Relaxed surfaces of ZrTe2 (P-3m1)

Miller indices refer to the conventional cell with roughly a = 4.0 Å, c = 7.0 Å. A slab's termination, or an adsorbate's site, needn't be the most stable one. Unless it was free, the lattice is the bulk crystal's, which may come from another functional.

A (01-11) slab (10 Te and 5 Zr atoms), relaxed in r2SCAN+D4:
15
Lattice="4.0043 0 0 -2.0022 7.645 0 0 0 27.8228" pbc="T T F"
Te 0 5.683 7.086
Te 2.002 1.962 7.932
Zr 2.002 7.444 7.947
Te 2.002 7.078 10.703
Zr 2.002 1.603 10.802
Te 0 3.672 11.033
Te 2.002 1.056 13.667
Zr 0 3.146 13.911
Te 2.002 5.236 14.156
Te 0 2.62 16.79
Zr 2.002 4.689 17.021
Te 0 6.86 17.12
Te 2.002 4.331 19.891
Zr 0 6.494 19.875
Te 0 0.609 20.737

A (10-10) slab (10 Te and 5 Zr atoms), relaxed in r2SCAN+D4:
15
Lattice="4.0043 0 0 0 6.8133 0 0 0 31.1833" pbc="T T F"
Te 0 5.493 7.144
Zr 2.002 6.592 8.754
Te 0 1.693 9.756
Te 2.002 4.966 11.02
Zr 0 0.018 12.123
Te 2.002 1.761 13.273
Te 0 5.052 14.433
Zr 2.002 0 15.592
Te 0 1.762 16.751
Te 2.002 5.052 17.91
Zr 0 6.796 19.06
Te 2.002 1.847 20.164
Te 0 5.12 21.427
Zr 2.002 0.221 22.429
Te 0 1.321 24.04

A (20-21) slab (20 Te and 10 Zr atoms), relaxed in r2SCAN+D4:
30
Lattice="4.0043 0 0 2.0022 14.0609 0 0 0 33.2336" pbc="T T F"
Te 4.004 5.152 7.205
Te 4.004 11.457 8.978
Zr 2.002 5.646 9.087
Te 4.004 7.196 10.593
Te 2.002 3.437 10.802
Zr 2.002 12.111 10.815
Te 4.004 13.718 12.256
Zr 4.004 4.922 12.389
Te 2.002 9.983 12.612
Te 2.002 6.309 13.95
Zr 4.004 11.513 14.146
Te 4.004 2.609 14.168
Zr 2.002 4.013 15.734
Te 2.002 12.935 15.675
Te 4.004 9.23 15.937
Te 4.004 5.447 17.296
Zr 2.002 10.663 17.5
Te 2.002 1.741 17.559
Zr 4.004 3.164 19.087
Te 4.004 12.068 19.065
Te 2.002 8.368 19.284
Te 2.002 4.694 20.622
Zr 4.004 9.755 20.844
Te 4.004 0.959 20.978
Zr 2.002 2.566 22.419
Te 2.002 11.24 22.432
Te 4.004 7.481 22.64
Zr 2.002 9.03 24.147
Te 4.004 3.219 24.256
Te 4.004 9.524 26.028

A (01-13) slab (16 Te and 8 Zr atoms), relaxed in r2SCAN+D4:
24
Lattice="4.0043 0 0 -2.0022 12.436 0 0 0 29.9832" pbc="T T F"
Te 2.002 1.761 7.55
Zr 2.002 12.352 8.657
Te 0 10.392 8.774
Te 0 4.831 9.351
Zr 2.002 2.933 10.215
Te 0 1.001 11.215
Te 2.002 7.776 11.264
Zr 0 5.845 12.097
Te 2.002 3.901 12.949
Te 0 10.657 13.202
Zr 2.002 8.719 14.02
Te 0 6.77 14.843
Te 0 1.101 15.14
Zr 0 11.589 15.963
Te 2.002 9.651 16.781
Te 2.002 3.971 17.034
Zr 0 2.027 17.886
Te 2.002 0.095 18.719
Te 0 6.871 18.768
Zr 2.002 4.938 19.768
Te 0 3.041 20.632
Te 2.002 9.916 21.21
Zr 0 7.955 21.326
Te 2.002 6.11 22.434

A (02-21) slab (20 Te and 10 Zr atoms), relaxed in r2SCAN+D4:
30
Lattice="4.0043 0 0 -2.0022 14.0609 0 0 0 31.494" pbc="T T F"
Te 0 5.796 7.043
Zr 2.002 7.264 8.333
Te 0 9.372 8.828
Te 2.002 13.149 8.802
Zr 2.002 0.614 10.03
Te 0 2.722 10.492
Te 2.002 6.249 10.929
Zr 0 8.337 11.524
Te 2.002 10.312 12.207
Te 0 13.71 12.639
Zr 0 1.741 13.226
Te 2.002 3.703 13.912
Te 0 7.178 14.207
Zr 2.002 9.17 14.884
Te 0 11.154 15.598
Te 0 0.58 15.896
Zr 2.002 2.564 16.61
Te 0 4.557 17.287
Te 2.002 8.031 17.582
Zr 0 9.994 18.267
Te 2.002 12.085 18.855
Te 2.002 1.422 19.287
Zr 0 3.398 19.97
Te 2.002 5.485 20.565
Te 0 9.012 21.002
Zr 2.002 11.121 21.464
Te 0 2.362 22.666
Te 0 12.646 22.692
Zr 2.002 4.471 23.161
Te 0 5.938 24.451

A (10-12) slab (14 Te and 7 Zr atoms), relaxed in r2SCAN+D4:
21
Lattice="4.0043 0 0 0 9.7224 0 0 0 33.7173" pbc="T T F"
Te 0 2.762 7.7
Zr 2.002 2.163 9.553
Te 2.002 9.11 9.886
Te 0 2.716 11.641
Zr 0 9.565 12.02
Te 0 6.676 12.343
Te 2.002 0.238 14.065
Zr 2.002 7.062 14.42
Te 2.002 4.186 14.789
Te 0 7.485 16.487
Zr 0 4.601 16.859
Te 0 1.717 17.23
Te 2.002 5.017 18.929
Zr 2.002 2.141 19.297
Te 2.002 8.965 19.652
Te 0 2.527 21.375
Zr 0 9.36 21.697
Te 0 6.487 22.077
Te 2.002 0.093 23.831
Zr 2.002 7.04 24.165
Te 0 6.441 26.017

A (30-31) slab (20 Te and 10 Zr atoms), relaxed in r2SCAN+D4:
30
Lattice="4.0043 0 0 2.0022 20.7319 0 0 0 28.1263" pbc="T T F"
Te 4.004 5.431 7.167
Te 4.004 11.749 8.405
Zr 2.002 6.066 9.005
Te 4.004 18.498 9.473
Zr 2.002 12.594 10.162
Te 4.004 7.729 10.384
Te 2.002 4.005 10.894
Zr 2.002 19.312 11.245
Te 4.004 14.327 11.452
Te 2.002 10.636 12.156
Zr 4.004 5.616 12.363
Te 2.002 0.299 12.553
Te 2.002 17.34 13.221
Zr 4.004 12.29 13.515
Te 2.002 7.101 13.824
Te 4.004 3.433 14.302
Zr 4.004 18.977 14.611
Te 2.002 13.926 14.905
Te 4.004 10.235 15.573
Zr 2.002 4.918 15.763
Te 2.002 20.63 15.97
Te 4.004 16.939 16.674
Zr 2.002 11.954 16.882
Te 4.004 6.529 17.232
Te 2.002 2.805 17.742
Zr 2.002 18.672 17.964
Te 4.004 12.768 18.653
Zr 4.004 4.468 19.121
Te 4.004 19.517 19.721
Te 2.002 5.103 20.959

A (10-11) slab (10 Te and 5 Zr atoms), relaxed in r2SCAN+D4:
15
Lattice="4.0043 0 0 2.0022 7.645 0 0 0 31.0224" pbc="T T F"
Te 4.004 4.34 7.427
Zr 2.002 4.377 9.371
Te 2.002 1.847 10.559
Te 4.004 5.552 11.182
Zr 4.004 2.938 12.441
Te 4.004 0.311 13.674
Te 2.002 3.976 14.252
Zr 2.002 1.353 15.511
Te 4.004 6.375 16.77
Te 4.004 2.395 17.348
Zr 2.002 7.413 18.582
Te 2.002 4.799 19.84
Te 2.002 0.858 20.464
Zr 4.004 5.973 21.651
Te 2.002 6.011 23.595

A (10-13) slab (16 Te and 8 Zr atoms), relaxed in r2SCAN+D4:
24
Lattice="4.0043 0 0 2.0022 12.436 0 0 0 32.5164" pbc="T T F"
Te 4.004 1.681 7.893
Te 4.004 10.366 9.352
Zr 2.002 0.716 9.585
Te 2.002 7.483 11.281
Zr 2.002 10.376 11.532
Te 4.004 0.835 11.739
Te 4.004 4.567 13.181
Zr 4.004 7.46 13.398
Te 4.004 10.368 13.616
Te 2.002 1.659 15.113
Zr 2.002 4.557 15.299
Te 2.002 7.463 15.506
Te 2.002 11.201 17.01
Zr 4.004 1.671 17.218
Te 4.004 4.569 17.404
Te 4.004 8.296 18.901
Zr 4.004 11.204 19.118
Te 2.002 1.66 19.336
Te 2.002 5.392 20.777
Zr 2.002 8.288 20.984
Te 2.002 11.181 21.235
Zr 4.004 5.512 22.931
Te 4.004 8.297 23.165
Te 2.002 4.547 24.623

A (20-23) slab (20 Te and 10 Zr atoms), relaxed in r2SCAN+D4:
30
Lattice="4.0043 0 0 2.0022 17.144 0 0 0 31.3813" pbc="T T F"
Te 4.004 3.433 7.574
Te 2.002 11.06 8.959
Zr 2.002 3.134 9.496
Te 2.002 0.44 10.239
Zr 4.004 10.724 10.876
Te 4.004 3.992 11.48
Te 4.004 8.017 11.575
Zr 4.004 1.207 12.279
Te 2.002 11.548 12.87
Te 2.002 15.542 13.019
Zr 2.002 8.744 13.63
Te 2.002 1.9 14.247
Te 2.002 5.937 14.372
Zr 4.004 16.234 15.019
Te 4.004 9.438 15.595
Te 4.004 13.43 15.787
Zr 4.004 6.634 16.363
Te 2.002 16.931 17.009
Te 4.004 3.824 17.135
Zr 2.002 14.124 17.751
Te 2.002 7.326 18.363
Te 2.002 11.32 18.511
Zr 2.002 4.517 19.102
Te 4.004 14.851 19.806
Te 2.002 1.732 19.902
Zr 4.004 12.145 20.505
Te 4.004 5.284 21.142
Zr 4.004 2.59 21.885
Te 2.002 11.808 22.423
Te 2.002 2.291 23.807

A (30-34) slab (24 Te and 12 Zr atoms), relaxed in r2SCAN+D4:
36
Lattice="4.0043 0 0 0 24.7023 0 0 0 29.4148" pbc="T T F"
Te 0 3.641 7.548
Te 2.002 11.306 8.476
Te 0 18.978 9.4
Zr 2.002 3.471 9.485
Te 2.002 0.831 10.398
Zr 0 11.12 10.412
Te 0 8.47 11.296
Zr 2.002 18.75 11.334
Te 0 4.458 11.41
Te 2.002 16.092 12.2
Te 2.002 12.079 12.349
Zr 0 1.737 12.387
Zr 2.002 9.341 13.295
Te 0 19.692 13.277
Te 0 23.668 13.284
Te 2.002 6.57 14.194
Zr 0 16.953 14.201
Te 2.002 2.53 14.312
Te 0 14.178 15.103
Te 0 10.139 15.22
Zr 2.002 24.458 15.214
Zr 0 7.368 16.12
Te 2.002 17.742 16.13
Te 2.002 21.719 16.138
Zr 2.002 14.972 17.028
Te 0 4.63 17.066
Te 0 0.617 17.215
Te 2.002 12.25 18.004
Te 2.002 8.239 18.119
Zr 0 22.66 18.081
Zr 2.002 5.588 19.003
Te 0 15.878 19.017
Zr 0 13.237 19.93
Te 2.002 22.433 20.015
Te 0 5.402 20.939
Te 2.002 13.067 21.867

A (30-32) slab (20 Te and 10 Zr atoms), relaxed in r2SCAN+D4:
30
Lattice="4.0043 0 0 0 21.5845 0 0 0 28.1744" pbc="T T F"
Te 0 5.012 7.332
Te 2.002 18.79 8.237
Zr 2.002 5.333 9.25
Te 0 11.013 9.643
Zr 0 19.165 10.144
Te 2.002 2.975 10.749
Te 0 6.733 10.897
Zr 2.002 11.54 11.521
Te 0 16.852 11.726
Te 2.002 20.621 11.746
Zr 0 4.307 12.474
Te 0 13.027 13.085
Te 2.002 9.285 13.167
Zr 2.002 18.23 13.388
Te 0 1.819 14.001
Te 2.002 5.514 14.173
Zr 0 10.687 14.787
Te 0 19.632 15.007
Te 2.002 15.89 15.089
Zr 2.002 3.025 15.7
Te 0 8.296 16.429
Te 2.002 12.065 16.449
Zr 0 17.376 16.653
Te 2.002 0.599 17.278
Te 0 4.357 17.425
Zr 2.002 9.752 18.031
Te 2.002 17.904 18.531
Zr 0 1.999 18.925
Te 0 10.127 19.938
Te 2.002 2.32 20.842

A (31-41) slab (24 Te and 12 Zr atoms), relaxed in r2SCAN+D4:
36
Lattice="7.9029 0 0 0.8015 12.5707 0 0 0 27.2388" pbc="T T F"
Te 4.997 2.204 7.183
Te 2.698 5.414 8.132
Zr 6.855 0.929 8.769
Te 2.131 12.129 8.88
Te 8.234 8.388 9.319
Zr 4.643 3.918 9.431
Te 7.332 3.081 10.393
Zr 2.578 7.109 10.355
Te 6.148 11.849 10.367
Zr 0.889 10.581 10.954
Te 5.267 6.18 11.142
Te 3.249 2.476 11.382
Te 3.348 9.449 11.939
Zr 5.843 1.423 12.384
Te 1.23 5.748 12.377
Te 0.515 0.273 13.001
Te 7.223 9.166 13.091
Zr 3.852 4.689 13.185
Te 6.34 3.598 14.148
Zr 1.809 8.076 14.054
Te 5.146 12.491 14.238
Te 4.431 7.017 14.862
Zr 7.721 11.342 14.855
Te 2.313 3.315 15.3
Te 2.412 10.289 15.857
Te 8.297 6.585 16.097
Zr 4.772 2.184 16.285
Te 6.232 9.684 16.846
Te 7.416 0.915 16.872
Zr 3.083 5.656 16.884
Zr 1.018 8.847 17.808
Te 5.33 4.377 17.919
Te 3.53 0.635 18.359
Zr 6.709 11.835 18.47
Te 2.962 7.35 19.107
Te 8.567 10.561 20.056
